Relaxed structures: amorphous Ge40Se46S14

A learned potential made each cell by melting and quenching, and DFT then relaxed it at 0 K.

A cell of the glass, with its volume free (40 Ge, 14 S and 46 Se atoms), relaxed in r2SCAN+rVV10:
100
Lattice="14.0024 0 0 0 14.0024 0 0 0 14.0024" pbc="T T T"
Ge 0.395 10.915 -0.001
S 1.475 13.03 0.035
Ge 11.624 0.829 0.113
Ge 5.371 3.137 0.21
Se 8.034 6.09 0.189
S 9.754 2.087 0.258
S 8.637 9.709 0.342
Se 5.366 11.777 0.293
Ge 7.925 0.379 0.606
S 4.004 1.381 0.875
S 12.393 7.805 0.869
Ge 10.999 12.447 0.876
Ge 13.025 4.194 1.179
Ge 0.565 7.44 1.23
Se 13.466 1.849 1.29
Se 5.064 7.967 1.26
Ge 3.476 12.871 1.412
Se 9.08 12.917 2.186
Se 0.881 5.296 2.265
Se 6.154 3.693 2.386
Se 11.053 4.654 2.404
Se 1.475 9.353 2.445
Se 12.744 11.941 2.362
Ge 11.43 6.968 2.778
Ge 4.681 1.923 2.975
Ge 3.667 8.604 3.025
Se 9.324 7.912 3.181
Se 5.597 0.155 4.247
Se 2.657 2.274 4.187
Se 3.522 6.585 4.223
Se 4.831 10.343 4.162
Ge 11.099 12.146 4.277
Se 11.193 1.091 4.353
Ge 10.812 9.474 4.417
Se 12.634 7.77 4.62
Ge 13.389 2.243 4.752
S 2.081 12.717 5.086
Ge 3.505 0.417 5.398
Ge 9.367 5.21 5.472
Se 7.222 6.612 5.495
Se 8.024 3.046 5.813
Ge 3.248 10.933 5.819
Se 12.967 11.595 5.841
Se 12.284 4.234 5.903
Ge 9.662 1.401 6.128
S 1.658 9.423 6.215
Se 8.631 13.201 6.158
Ge 2.757 7.452 6.308
S 4.619 4.16 6.46
Se 0.903 5.973 6.729
Se 9.663 9.583 6.675
S 0.065 1.353 6.931
Ge 5.828 5.9 7.221
Ge 11.511 10.797 7.456
Ge 12.507 2.695 7.605
Se 3.755 0.747 7.739
Se 4.648 11.464 7.722
Se 4.483 7.768 7.835
Se 10.084 5.754 7.917
Ge 3.567 3.069 8.119
S 10.553 1.844 8.246
Ge 1.553 4.553 8.503
Se 0.892 12.353 8.522
Ge 8.856 12.825 8.492
Ge 8.323 7.462 8.56
Se 12.686 9.029 8.639
Ge 8.597 3.908 8.834
S 11.079 12.553 8.862
S 6.744 5.68 9.26
Se 7.589 0.554 9.43
Ge 2.978 11.662 9.39
Se 13.263 4.161 9.467
Se 7.857 10.935 9.604
Ge 0.118 10.466 9.78
S 4.707 2.965 10.061
Se 2.283 9.392 10.228
Se 2.382 5.873 10.283
Ge 10.194 10.166 10.575
Ge 6.682 12.798 11.02
Se 9.477 7.803 11.075
Se 9.725 4.384 11.178
S 3.431 12.677 11.262
Ge 3.273 4.027 11.418
Ge 1.154 13.35 11.646
Se 12.162 1.115 11.671
Ge 13.539 3.076 11.694
Ge 9.485 1.99 11.782
Se 5.955 8.739 11.818
Se 13.17 11.305 11.771
Se 1.734 2.238 11.953
Ge 7.38 5 12.012
Se 6.797 2.483 12.482
Se 8.699 13.118 12.52
Ge 2.232 9.639 12.788
Se 12.814 4.949 12.911
Se 1.47 7.366 13.042
Ge 7.99 8.099 12.955
Ge 9.893 11.047 13.03
Se 4.122 4.986 13.401
Ge 4.613 9.626 13.577

A cell of the glass, with its volume free (40 Ge, 14 S and 46 Se atoms), relaxed in r2SCAN+rVV10:
100
Lattice="14.2654 0 0 0 14.2654 0 0 0 14.2654" pbc="T T T"
Se 9.698 3.74 0.063
Se 6.158 4.015 0.404
Se 12.861 11.872 0.406
Se 8.086 0.317 0.609
Se 2.43 3.294 0.656
Ge 5.837 13.852 0.757
Ge 1.84 0.855 0.877
Se 5.965 8.049 0.968
Ge 2.722 9.045 1.484
Ge 11.765 1.326 1.57
Ge 5.845 10.244 1.802
Se 12.734 6.231 2.17
Se 0.461 9.74 2.195
Ge 3.021 12.667 2.316
Ge 9.243 4.251 2.369
Se 2.363 6.71 2.398
Se 14.221 1.446 2.619
Se 8.858 6.575 2.603
Se 5.049 14.012 2.92
Se 7.783 10.797 3.026
Ge 0.216 7.578 3.1
S 3.976 10.375 3.065
Se 10.568 14.156 3.119
Se 11.447 9.454 3.305
Se 7.753 2.689 3.417
S 11.1 3.57 3.415
Ge 11 7.192 3.539
Ge 3.492 2.83 3.917
Se 5.152 4.841 4.081
Ge 9.853 1.85 4.195
Ge 0.439 14.199 4.418
Se 12.992 12.548 4.556
Se 2.451 13.065 4.724
S 1.816 4.264 4.887
Ge 3.098 6.289 4.989
Ge 7.26 9.829 5.137
Ge 10.4 10.648 5.244
Ge 13.136 4.96 5.295
Se 5.57 8.158 5.367
Se 0.213 7.336 5.483
S 11.01 6.169 5.556
Ge 0.097 10.755 5.69
S 9.058 8.907 6.02
Se 0.2 1.518 6.188
Se 4.322 2.028 6.337
Ge 5.378 4.149 6.378
Se 10.361 1.657 6.481
Se 6.283 11.445 6.594
S 12.207 10.263 6.833
Ge 12.294 12.598 7.13
Ge 2.312 3.594 7.181
Se 7.602 4.427 7.182
Ge 12.435 7.114 7.286
Ge 5.293 9.448 7.371
S 3.973 5.362 7.572
Ge 8.429 2.28 7.702
Se 13.119 4.844 7.755
S 7.035 0.53 7.892
Se 0.453 12.172 7.942
Ge 0.512 0.25 8.189
Se 3.273 10.007 8.464
Se 9.394 12.169 8.935
Se 6.309 8.16 9.098
Se 12.922 0.935 9.485
Se 2.314 0.81 9.633
Ge 8.365 14.219 9.617
Se 9.463 2.078 9.845
S 13.774 7.984 10.019
Se 10.018 8.74 10.074
Ge 4.264 8.654 10.177
Se 2.85 6.773 10.518
Se 0.84 4.009 10.581
Se 12.559 11.597 10.803
Ge 0.454 1.67 10.905
Ge 10.266 11.019 10.853
Ge 11.889 7.866 11.208
S 7.108 13.921 11.405
Se 4.81 3.51 11.504
Se 11.479 5.506 11.467
Se 7.936 5.382 11.587
Ge 1.071 7.893 11.631
S 4.702 9.558 12.132
S 10.661 0.196 12.267
Ge 13.739 4.781 12.312
Se 1.365 10.107 12.46
Ge 5.632 5.616 12.645
Ge 7.571 3.058 12.667
Ge 13.27 10.531 12.787
Se 9.079 11.121 12.903
Ge 8.757 13.478 12.88
S 12.005 8.734 13.247
Ge 0.032 1.087 13.277
Ge 9.615 6.083 13.391
S 4.463 0.528 13.462
Se 0.54 6.518 13.487
Ge 4.35 2.762 13.718
Ge 4.031 7.889 13.664
Se 13.056 3.125 13.818
Ge 12.255 14.041 13.89
Se 5.677 11.658 14.155

A cell of the glass, with its volume free (40 Ge, 14 S and 46 Se atoms), relaxed in r2SCAN+rVV10:
100
Lattice="13.9935 0 0 0 13.9935 0 0 0 13.9935" pbc="T T T"
Se 2.551 0.356 0.058
Se 10.476 3.885 0.063
Se 6.253 1.184 0.288
Se 2.315 6.153 0.602
Se 13.083 8.481 0.913
Ge 7.739 10.104 1.039
Se 0.032 2.54 1.345
Ge 12.43 4.749 1.287
Se 2.39 10.456 1.324
S 13.527 12.824 1.307
S 10.589 0.569 1.691
Se 9.969 9.445 1.669
Ge 1.754 12.791 1.674
Se 7.741 12.367 1.771
Ge 9.926 2.724 2.014
Ge 12.739 0.684 2.318
S 6.06 9.317 2.258
Ge 5.288 11.549 2.258
Ge 0.796 9.117 2.536
Se 3.573 3.112 2.612
Se 7.875 6.376 2.551
Se 7.722 2.824 2.816
Ge 1.775 6.815 2.808
Ge 4.823 0.825 3.353
Ge 1.266 3.153 3.415
Ge 9.236 8.055 3.423
Se 11.54 3.568 3.592
S 0.492 5.287 3.837
S 3.8 6.964 3.771
Se 2.499 13.512 3.881
Ge 8.978 12.004 4.036
Se 13.738 10.404 4.195
Ge 7.646 4.762 4.429
S 11.089 7.268 4.367
Se 12.839 0.378 4.634
Ge 4.75 4.307 4.561
Ge 10.159 5.222 4.674
Se 7.969 9.64 4.827
Se 6.832 12.824 5.012
Ge 1.073 1.202 5.111
Se 3.624 10.463 5.35
S 9.382 1.602 5.601
Se 5.324 1.847 5.705
Ge 3.117 6.773 5.93
Ge 1.347 10.043 5.937
Ge 7.413 0.699 6.269
Se 2.943 4.467 6.3
Se 1.056 7.74 6.511
Se 11.333 4.731 6.823
Se 10.671 12.234 7.01
S 4.903 7.369 7.117
Ge 8.445 9.319 7.204
S 8.324 7.052 7.283
Ge 2.823 1.388 7.377
Ge 9.793 2.889 7.373
Ge 4.546 9.557 7.361
Se 0.391 11.668 7.363
S 7.808 3.762 7.828
S 3.802 13.294 7.892
Se 11.9 8.277 8.13
Ge 10.304 6.559 8.182
Se 6.576 10.426 8.172
Se 0.652 1.199 8.501
Ge 10.377 10.229 8.52
Se 7.56 0.147 8.613
Ge 9.915 13.746 8.689
Ge 2.255 12.03 8.828
S 10.964 1.761 8.854
Se 4.181 2.907 9.01
Se 0.358 4.919 9.099
Se 3.211 9.893 9.293
Ge 2.852 5.19 9.537
Ge 8.011 4.358 9.995
Se 6.162 5.803 10.135
Ge 12.172 11.086 10.128
Se 10.15 5.418 10.253
Ge 1.376 0.977 10.71
Se 10.884 13.221 10.872
Se 1.385 12.566 11.017
Se 4.942 13.749 10.975
Ge 3.793 1.878 11.081
Se 8.155 10.896 11.172
Ge 0.368 4.197 11.3
Se 7.883 2.607 11.55
S 2.491 4.511 11.841
Se 1.096 8.712 11.758
Se 13.575 2.02 11.894
S 11.539 9.826 12.012
Ge 6.44 6.418 12.406
Se 5.214 8.44 12.428
Ge 5.705 2.826 12.615
Se 12.901 5.624 12.616
Ge 7.406 9.31 12.735
Ge 9.988 11.597 12.668
Se 8.597 7.236 12.917
Ge 13.709 10.361 13.067
Ge 4.736 13.624 13.3
Ge 0.533 7.191 13.409
Se 4.97 11.387 13.761
Se 5.682 4.812 13.959

A cell of the glass, with its volume free (40 Ge, 14 S and 46 Se atoms), relaxed in r2SCAN+rVV10:
100
Lattice="14.0229 0 0 0 14.0229 0 0 0 14.0229" pbc="T T T"
S 10.888 8.749 0.168
Ge 2.473 9.207 0.233
Ge 6.478 9.342 0.367
Se 3.279 0.716 0.625
Se 6.594 1.127 0.683
Se 4.794 7.731 0.65
Ge 8.865 1.878 0.807
Se 8.747 4.248 0.766
Ge 6.715 12.777 1.127
Se 13.378 1.208 1.179
Se 9.023 12.272 1.431
S 2.499 11.168 1.569
Se 0.985 8.005 1.92
Se 12.327 5.046 2.069
Se 12.717 11.282 2.137
Ge 13.746 3.1 2.441
Ge 6.332 6.887 2.503
Se 7.481 9.195 2.473
Se 1.957 3.91 2.558
Ge 0.817 10.22 2.588
Ge 10.153 4.035 2.662
Ge 3.065 1.79 2.772
Se 10.01 1.665 2.907
Se 5.485 12.724 3.136
Ge 13.246 0.153 3.477
Se 1.843 14.014 3.85
Ge 6.808 0.787 3.86
Se 4.297 6.398 3.945
Se 4.825 2.342 4.227
S 11.796 8.315 4.431
S 13.137 2.471 4.521
Se 9.576 5.322 4.497
Ge 6.997 11.251 4.577
Ge 12.024 5.836 4.764
Se 10.603 11.797 4.811
Se 0.931 10.669 4.921
Ge 3.032 8.128 5.362
Se 4.778 10.464 5.374
Ge 13.641 8.82 5.647
Se 7.611 7.755 5.707
Ge 5.907 5.829 5.821
Ge 0.878 3.357 5.952
Ge 10.316 9.646 6.056
Se 7.167 13.439 6.136
Ge 1.698 0.912 6.172
Se 0.793 6.913 6.175
Ge 9.528 13.08 6.486
Se 13.864 13.447 6.705
Ge 5.938 8.988 6.792
Se 10.388 1.241 6.866
Se 3.636 0.075 7.28
Se 4.414 7.25 7.431
Se 12.556 10.051 7.453
Ge 12.571 1.034 7.868
Se 13.368 3.234 7.864
Se 11.082 6.405 8.065
Se 5.695 3.712 8.375
Se 2.607 10.339 8.395
S 9.694 11.938 8.374
Se 6.728 10.314 8.622
Ge 2.412 12.79 8.916
Ge 12.137 8.297 9.012
S 9.52 3.634 9.16
Se 7.208 0.664 9.332
Se 2.283 4.815 9.289
Se 7.546 6.93 9.463
Ge 4.605 10.308 9.622
Ge 7.465 3.016 9.786
S 0.146 7.8 9.771
Ge 9.578 5.784 9.858
Ge 9.542 13.705 9.922
Se 12.745 0.44 10.19
Ge 4.228 4.013 10.204
Ge 0.098 12.274 10.278
Se 10.67 9.35 10.522
Ge 1.224 1.138 10.592
Se 4.258 12.401 10.72
Ge 0.432 4.797 11.002
Se 4.29 8.45 11.095
S 4.116 1.918 11.213
Ge 6.361 7.346 11.511
Se 8.263 12.091 11.527
Ge 6.259 13.868 11.567
S 7.333 3.668 11.923
S 10.423 5.791 11.946
Ge 5.536 5.045 12.01
Ge 13.774 7.843 11.983
Ge 11.339 7.82 12.2
Se 1.13 13.319 12.212
Se 0.903 2.886 12.567
S 7.799 8.521 12.745
Se 0.237 10.069 12.714
S 11.676 12.267 12.767
Se 1.229 6.3 12.862
S 9.921 1.166 12.995
Ge 3.205 2.586 13.161
Ge 9.639 12.968 13.27
S 5.662 11.389 13.738
Se 4.305 4.528 13.991
Ge 12.291 10.488 13.993

A cell of the glass, with its volume free (40 Ge, 14 S and 46 Se atoms), relaxed in r2SCAN+rVV10:
100
Lattice="14.1171 0 0 0 14.1171 0 0 0 14.1171" pbc="T T T"
Ge 6.112 9.321 0.225
Ge 11.615 4.66 0.425
Se 9.415 6.026 0.586
Ge 2.473 2.736 0.774
Se 2.723 7.814 1.048
Se 0.161 2.744 1.084
S 3.726 4.468 1.481
Se 3.258 11.352 1.469
Se 10.683 12.471 1.642
Ge 1.984 13.369 1.579
Se 3.65 0.88 1.811
Se 13.523 9.9 2.052
Ge 8.907 10.658 2.056
Ge 1.755 9.65 2.196
Ge 2.423 5.947 2.529
Se 6.865 11.669 2.591
S 8.083 1.137 2.721
S 0.237 13.326 2.957
Se 0.197 5.75 3.149
Ge 9.903 0.039 3.276
Se 9.735 4.489 3.414
Se 11.787 1.394 3.552
Se 10.131 9.376 3.623
Se 7.032 7.207 4.164
S 3.623 6.425 4.401
Ge 13.652 9.945 4.468
Se 6.266 3.74 4.556
Se 1.937 9.55 4.575
Ge 7.426 1.716 4.811
Se 3.179 2.653 4.771
Ge 7.47 12.28 4.815
Ge 10.673 3.02 4.966
Ge 8.102 5.244 5.049
S 9.64 12.784 5.006
Ge 0.55 13.428 5.139
Ge 0.695 7.095 5.223
Ge 8.459 8.716 5.273
Se 12.562 8.144 5.459
Se 6.021 14.033 5.485
Ge 3.161 4.736 5.794
Se 13.154 11.768 5.909
Se 2.764 13.418 6.037
Se 13.905 1.33 6.065
Se 12.1 4.237 6.343
Se 7.175 10.477 6.283
Se 9.136 1.945 6.447
Ge 2.093 1.598 6.634
Se 1.224 4.956 7.187
Se 9.585 7.828 7.152
S 4.595 5.386 7.454
Ge 8.673 5.619 7.507
Ge 2.503 7.099 7.811
Se 5.708 1.973 8.17
Ge 10.656 4.094 8.357
Ge 1.13 12.742 8.476
Ge 1.933 2.743 8.892
Se 6.051 12.456 8.868
Ge 4.29 3.725 9.026
Se 2.486 10.7 9.043
Se 12.485 1.578 9.182
Se 12.605 5.573 9.261
Se 12.836 9.518 9.408
Se 10.463 12.603 9.564
Ge 5.025 0.316 9.739
S 5.12 8.695 9.691
Se 2.626 0.358 9.916
Ge 7.478 5.182 9.93
S 8.787 1.626 10.227
Se 1.682 7.093 10.161
Ge 0.957 9.38 10.277
Ge 13.773 3.279 10.426
Se 8.261 9.762 10.513
Ge 6.094 10.662 10.453
Ge 10.798 0.644 10.56
Ge 7.085 7.65 10.586
Ge 12.265 11.466 10.609
S 5.242 4.814 10.701
Se 14.044 13.005 10.763
Ge 11.771 5.968 11.44
S 10.207 7.516 11.477
S 5.48 0.9 11.834
Ge 3.939 8.419 11.875
Ge 7.707 1.128 12.131
Se 10.95 3.835 12.144
Ge 1.901 12.059 12.12
S 0.978 9.87 12.441
Se 4.989 10.871 12.548
Ge 8.58 4.756 12.597
S 2.577 2.508 12.704
S 11.331 0.579 12.767
Se 11.62 10.913 12.835
Ge 0.37 1.781 12.879
Se 6.145 7.294 12.878
Se 7.988 12.977 12.877
Se 13.127 6.403 13.325
Ge 10.285 12.819 13.332
Se 7.89 2.706 13.848
Ge 10.725 7.948 13.787
Se 0.525 13.369 13.85
Se 8.557 9.8 14.004

A cell of the glass, with its volume free (40 Ge, 14 S and 46 Se atoms), relaxed in r2SCAN+rVV10:
100
Lattice="14.2138 0 0 0 14.2138 0 0 0 14.2138" pbc="T T T"
S 9.294 4.93 0.008
S 13.304 13.164 0.033
Ge 14.03 9.03 0.147
Se 6.843 10.37 0.084
Se 3.726 13.003 0.099
Ge 3.498 2.719 0.153
Se 9.808 12.642 0.338
Ge 4.826 9.22 0.55
Ge 3.035 10.813 0.73
Se 7.018 0.734 1.182
Se 2.676 4.9 1.153
Ge 11.997 11.582 1.317
Ge 4.793 5.739 1.516
S 8.51 7.638 1.817
Ge 9.488 0.531 1.857
Ge 9.896 5.821 2.056
Se 12.151 6.443 2.157
Ge 3.399 13.603 2.35
S 3.187 1.656 2.439
Se 12.985 2.701 2.462
Se 4.843 7.889 2.521
Se 6.227 4.211 2.603
Se 0.035 9.118 2.569
Ge 1.841 10.579 2.893
Se 1.15 12.896 2.878
Ge 6.669 14.088 3.295
Ge 9.037 10.982 3.353
Ge 13.395 4.886 3.623
Ge 4.772 2.715 3.706
Se 4.986 12.42 3.662
Se 9.224 4.589 3.936
S 12.107 13.589 3.93
Se 8.809 13.484 4.063
Ge 12.719 1.43 4.382
Se 7.1 10.078 4.606
S 10.898 10.565 4.729
S 6.084 1.416 4.882
Se 3.001 10.144 4.959
Se 3.097 3.701 5.056
Ge 11.361 4.461 5.088
Ge 13.862 12.737 5.253
Ge 3.956 6.083 5.401
Se 1.53 6.501 5.517
Se 0.592 0.921 5.599
Ge 9.97 7.476 5.878
Se 11.242 2.255 6.012
Ge 1.665 8.666 6.333
Se 7.343 7.114 6.465
S 13.75 9.317 6.545
Ge 10.512 11.059 6.841
Ge 7.365 10.467 6.932
Se 11.029 5.685 7.113
S 8.713 12.287 7.267
Se 7.662 3.129 7.425
Ge 3.755 3.012 7.518
S 5.301 10.903 7.732
Se 1.752 12.079 7.723
Se 12.234 12.49 7.761
Ge 14.034 1.662 7.943
S 1.417 3.566 7.853
Ge 6.8 5.293 7.884
Se 4.387 5.435 7.943
Se 10.451 8.932 8.022
Ge 13.977 10.892 8.133
Ge 7.985 8.616 8.49
Se 2.77 8.718 8.479
Se 5.964 0.109 8.739
Ge 1.46 14.131 8.921
Se 13.77 6.34 9.345
Ge 5.89 12.084 9.535
Ge 8.518 3.442 9.638
Se 10.876 3.362 9.759
Ge 3.798 14.207 9.755
Ge 0.934 4.505 9.893
Ge 1.008 8.137 9.97
Se 7.555 5.557 10.107
Se 13.666 9.936 10.281
Se 7.949 11.368 10.592
S 13.993 2.864 10.856
S 4.133 12.25 10.89
Se 5.248 8.739 10.951
Se 11.106 13.763 10.996
Se 3.649 2.002 11.07
S 8.056 1.928 11.209
Se 2.767 5.107 11.248
Se 0.838 13.572 11.194
Ge 10.293 1.738 11.396
Ge 1.406 1.564 11.819
Ge 7.152 9.669 12.044
Ge 1.965 7.21 12.088
Se 8.944 8.093 12.141
Ge 4.287 7.792 12.87
Se 1.456 10.376 13.239
Ge 11.479 13.89 13.344
Se 5.846 5.909 13.487
Se 11.079 2.028 13.614
Se 0.186 6.79 13.599
Se 11.887 9.687 13.812
Ge 8.194 6.832 13.996
Se 1.157 2.001 14.088
